Relaxed structures: I4/mmm MoSi2(001) on P-1 HfZrO4(001) [baddeleyite (001)]

5 cells of MoSi2(001) on 2 of HfZrO4(001), with [2-10] along [1-10]; the film is strained by +2.7% and +1.2% in the plane and −0.3% along its normal. The learned potential PET-MAD placed the film on the substrate, for up to three pairs of terminations. DFT then relaxed up to 6 Å on each side of the interface, with the rest of the substrate held and the rest of the film rigid, and the same atoms of each slab alone.

The interface (16 Hf, 15 Mo, 64 O, 30 Si and 16 Zr atoms), relaxed in r2SCAN+rVV10:
141
Lattice="-5.1058 5.1936 0 -5.1307 -5.1936 0 0 0 46.08" pbc="T T F"
O -7.438 -1.474 6.942
O -2.32 -1.474 6.942
O -5.143 -4.119 7.285
O -5.13 1.075 7.285
Zr -8.68 -0.184 7.838
Zr -3.561 -0.184 7.838
Hf -6.309 -2.714 8.12
Hf -6.297 2.479 8.12
O -4.774 -1.516 8.601
O -4.761 3.677 8.601
O -7.875 1.356 9.008
O -2.757 1.356 9.008
O -7.499 -1.195 9.512
O -2.381 -1.195 9.512
O -5.559 -3.468 10.049
O -5.547 1.725 10.049
Hf -3.865 -2.338 10.424
Hf -3.852 2.856 10.424
Zr -6.73 0.26 10.805
Zr -1.612 0.26 10.805
O -5.064 -0.885 11.169
O -5.051 4.308 11.169
O -8.319 1.36 11.765
O -3.2 1.36 11.765
O -7.856 -1.332 12.074
O -2.737 -1.332 12.074
O -6.02 0.894 12.76
O -0.902 0.894 12.76
Zr -9.411 -0.194 13.036
Zr -4.292 -0.194 13.036
Hf -7.201 -2.783 13.463
Hf -7.189 2.41 13.463
O -5.474 -1.713 13.741
O -5.461 3.48 13.741
O -8.753 1.296 14.444
O -3.635 1.296 14.444
O -8.27 -1.251 14.66
O -3.152 -1.251 14.66
O -6.444 -3.435 15.364
O -6.431 1.758 15.364
Hf -4.716 -2.366 15.641
Hf -4.704 2.828 15.641
Zr -7.612 0.239 16.069
Zr -2.494 0.239 16.069
O -5.885 -0.85 16.344
O -5.872 4.344 16.344
O -4.086 -3.826 17.056
O -4.074 1.368 17.056
O -8.694 -1.334 17.272
O -3.575 -1.334 17.272
O -6.883 0.883 17.984
O -1.764 0.883 17.984
Zr -5.155 -0.206 18.259
Zr -5.142 4.988 18.259
Hf -2.945 -2.794 18.687
Hf -2.933 2.399 18.687
O -6.336 -1.725 18.965
O -6.324 3.469 18.965
O -4.51 -3.909 19.668
O -4.497 1.284 19.668
O -4.014 -1.262 19.884
O -4.002 3.932 19.884
O -7.294 1.747 20.588
O -2.175 1.747 20.588
Hf -5.579 -2.377 20.865
Hf -5.566 2.817 20.865
Zr -8.475 0.228 21.293
Zr -3.357 0.228 21.293
O -6.747 -0.861 21.568
O -1.629 -0.861 21.568
O -4.937 -3.837 22.265
O -4.932 1.358 22.291
O -4.448 -1.334 22.538
O -4.424 3.854 22.53
O -2.6 0.898 23.149
O -7.709 0.927 23.184
Zr -6.022 -0.214 23.5
Zr -0.896 -0.201 23.5
Hf -3.836 -2.813 23.913
Hf -3.774 2.35 23.922
O -7.176 -1.739 24.161
O -2.166 -1.63 24.3
O -5.34 -3.91 24.835
O -5.337 1.222 24.906
O -4.92 3.892 25.151
O -4.835 -1.282 25.288
O -2.892 1.543 25.698
O -8.076 1.596 25.749
Hf -6.411 2.674 25.994
Hf -6.487 -2.322 26.108
Zr -9.288 0.213 26.498
O -7.779 -1.04 26.733
Zr -3.998 0.174 26.664
O -2.433 -1.274 27.216
O -5.895 -3.85 27.382
O -4.969 2.109 27.364
Si -5.493 -0.659 28.871
Si -6.362 -3.855 29.025
Si -2.443 -1.513 28.96
Si -4.527 2.416 28.987
Si -8.549 0.431 29.055
Mo -3.42 0.44 30.141
Mo -7.527 -1.724 30.24
Mo -4.433 -2.665 30.281
Mo -6.514 1.444 30.253
Mo -5.459 4.507 30.25
Si -6.505 -3.753 31.523
Si -2.396 -1.668 31.52
Si -5.487 -0.614 31.456
Si -8.544 0.383 31.501
Si -4.434 2.456 31.517
Si -4.455 -2.704 32.816
Si -7.516 -1.674 32.802
Si -3.428 0.396 32.812
Si -6.495 1.439 32.81
Si -5.461 4.558 32.82
Mo -6.505 -3.752 34.1
Mo -2.406 -1.674 34.1
Mo -5.474 -0.636 34.1
Mo -8.543 0.403 34.1
Mo -4.443 2.48 34.1
Si -4.455 -2.712 35.367
Si -7.524 -1.673 35.367
Si -3.424 0.404 35.367
Si -6.493 1.443 35.367
Si -5.462 4.559 35.367
Si -6.502 -3.751 36.656
Si -2.402 -1.674 36.656
Si -5.471 -0.635 36.656
Si -8.539 0.404 36.656
Si -4.439 2.481 36.656
Mo -4.452 -2.714 37.919
Mo -7.52 -1.675 37.919
Mo -3.421 0.402 37.919
Mo -6.489 1.441 37.919
Mo -5.458 4.557 37.919
Si -6.499 -3.752 39.128
Si -2.4 -1.675 39.128
Si -5.468 -0.636 39.128
Si -8.537 0.402 39.128
Si -4.437 2.48 39.128

The strained slab of I4/mmm MoSi2(001) alone (15 Mo and 30 Si atoms), relaxed in r2SCAN+rVV10:
45
Lattice="-5.1058 5.1936 0 -5.1307 -5.1936 0 0 0 24" pbc="T T F"
Si -6.458 -3.725 6.972
Si -2.358 -1.648 6.973
Si -5.427 -0.609 6.972
Si -8.495 0.43 6.972
Si -4.395 2.507 6.973
Mo -4.408 -2.686 8.142
Mo -7.476 -1.648 8.142
Mo -3.377 0.43 8.142
Mo -6.445 1.468 8.142
Mo -5.414 4.585 8.142
Si -6.458 -3.725 9.43
Si -2.358 -1.648 9.43
Si -5.427 -0.609 9.43
Si -8.495 0.43 9.43
Si -4.395 2.507 9.43
Si -4.408 -2.686 10.717
Si -7.477 -1.647 10.717
Si -3.377 0.43 10.717
Si -6.446 1.469 10.717
Si -5.414 4.585 10.717
Mo -6.458 -3.725 12.005
Mo -2.358 -1.647 12.005
Mo -5.427 -0.609 12.005
Mo -8.495 0.43 12.005
Mo -4.396 2.507 12.005
Si -4.408 -2.685 13.272
Si -7.476 -1.646 13.272
Si -3.377 0.431 13.272
Si -6.445 1.47 13.272
Si -5.414 4.586 13.272
Si -6.455 -3.724 14.561
Si -2.355 -1.647 14.561
Si -5.423 -0.608 14.561
Si -8.492 0.431 14.561
Si -4.392 2.508 14.561
Mo -4.405 -2.687 15.824
Mo -7.473 -1.649 15.824
Mo -3.373 0.429 15.824
Mo -6.442 1.468 15.824
Mo -5.411 4.584 15.824
Si -6.452 -3.725 17.033
Si -2.353 -1.648 17.033
Si -5.421 -0.609 17.033
Si -8.489 0.429 17.033
Si -4.39 2.507 17.033

The interface (16 Hf, 15 Mo, 64 O, 30 Si and 16 Zr atoms), relaxed in r2SCAN+rVV10:
141
Lattice="-5.1058 5.1936 0 -5.1307 -5.1936 0 0 0 46.08" pbc="T T F"
O -7.01 -1.061 6.935
O -1.892 -1.061 6.935
O -4.662 -3.581 7.255
O -4.649 1.612 7.255
Hf -3.125 -2.327 7.859
Hf -3.113 2.866 7.859
Zr -5.858 0.219 8.063
Zr -0.74 0.219 8.063
O -4.362 -1.016 8.599
O -4.349 4.178 8.599
O -7.433 1.336 8.995
O -2.315 1.336 8.995
O -7.093 -1.351 9.517
O -1.974 -1.351 9.517
O -5.138 -4.221 10.034
O -5.126 0.973 10.034
Zr -8.574 -0.189 10.428
Zr -3.456 -0.189 10.428
Hf -6.318 -2.779 10.811
Hf -6.305 2.415 10.811
O -4.654 -1.647 11.175
O -4.642 3.546 11.175
O -7.881 1.329 11.761
O -2.763 1.329 11.761
O -7.433 -1.22 12.078
O -2.314 -1.22 12.078
O -5.581 -3.424 12.749
O -5.569 1.769 12.749
Hf -3.854 -2.354 13.026
Hf -3.841 2.839 13.026
Zr -6.75 0.25 13.454
Zr -1.632 0.25 13.454
O -5.022 -0.838 13.73
O -5.01 4.355 13.73
O -8.329 1.379 14.442
O -3.211 1.379 14.442
O -7.831 -1.323 14.658
O -2.713 -1.323 14.658
O -6.02 0.894 15.37
O -0.902 0.894 15.37
Zr -9.411 -0.194 15.645
Zr -4.292 -0.194 15.645
Hf -7.201 -2.783 16.073
Hf -7.189 2.41 16.073
O -5.474 -1.713 16.35
O -5.461 3.48 16.35
O -8.753 1.296 17.054
O -3.635 1.296 17.054
O -8.27 -1.251 17.27
O -3.152 -1.251 17.27
O -6.444 -3.435 17.973
O -6.431 1.758 17.973
Hf -4.716 -2.366 18.25
Hf -4.704 2.828 18.25
Zr -7.612 0.239 18.678
Zr -2.494 0.239 18.678
O -5.885 -0.85 18.953
O -5.872 4.344 18.953
O -4.086 -3.826 19.666
O -4.074 1.368 19.666
O -8.694 -1.334 19.882
O -3.575 -1.334 19.882
O -6.883 0.883 20.594
O -1.764 0.883 20.594
Zr -5.155 -0.206 20.869
Zr -5.142 4.988 20.869
Hf -2.945 -2.794 21.297
Hf -2.933 2.399 21.297
O -6.336 -1.725 21.574
O -6.324 3.469 21.574
O -4.506 -3.906 22.25
O -4.488 1.271 22.271
O -4.019 -1.277 22.549
O -4.019 3.93 22.53
O -7.271 1.738 23.133
O -2.176 1.726 23.204
Hf -5.607 -2.362 23.513
Hf -5.583 2.821 23.499
Zr -3.376 0.211 23.939
Zr -8.483 0.281 23.854
O -6.729 -0.796 24.126
O -1.663 -0.941 24.31
O -4.948 -3.87 24.79
O -4.902 1.398 24.869
O -4.437 -1.331 25.296
O -4.403 3.919 25.25
O -7.652 1.163 25.658
O -2.525 0.903 25.78
Zr -6.149 -0.167 26.099
Zr -0.805 -0.021 26.096
Hf -3.663 2.388 26.463
Hf -3.551 -2.689 26.701
O -7.172 -1.699 26.676
O -1.861 -1.491 27.199
O -5.325 -3.583 27.328
O -4.751 0.619 27.382
Si -7.815 1.017 28.948
Si -5.717 -3.228 28.988
Si -1.769 -1.245 28.957
Si -4.71 0.162 29.027
Si -3.85 3.109 29.017
Mo -3.795 -2.069 30.142
Mo -6.8 -1.073 30.247
Mo -2.669 1.012 30.208
Mo -9.911 -0.052 30.27
Mo -5.823 2.057 30.352
Si -5.794 -3.13 31.523
Si -1.725 -1.052 31.526
Si -4.78 -0.032 31.534
Si -7.875 0.984 31.484
Si -3.711 3.078 31.502
Si -3.753 -2.11 32.826
Si -6.83 -1.06 32.813
Si -9.897 -0.036 32.824
Si -2.728 1.013 32.823
Si -5.801 2.054 32.847
Mo -5.809 -3.145 34.114
Mo -1.709 -1.068 34.114
Mo -4.778 -0.029 34.114
Mo -7.846 1.01 34.114
Mo -3.747 3.087 34.114
Si -3.759 -2.105 35.38
Si -6.827 -1.066 35.38
Si -9.896 -0.028 35.38
Si -2.728 1.011 35.38
Si -5.796 2.05 35.38
Si -5.805 -3.144 36.669
Si -1.706 -1.067 36.669
Si -4.774 -0.028 36.669
Si -7.843 1.01 36.669
Si -3.743 3.088 36.669
Mo -3.755 -2.107 37.933
Mo -6.824 -1.069 37.933
Mo -9.892 -0.03 37.933
Mo -2.724 1.009 37.933
Mo -5.793 2.047 37.933
Si -5.803 -3.146 39.141
Si -1.703 -1.068 39.141
Si -4.772 -0.029 39.141
Si -7.84 1.009 39.141
Si -3.741 3.087 39.141
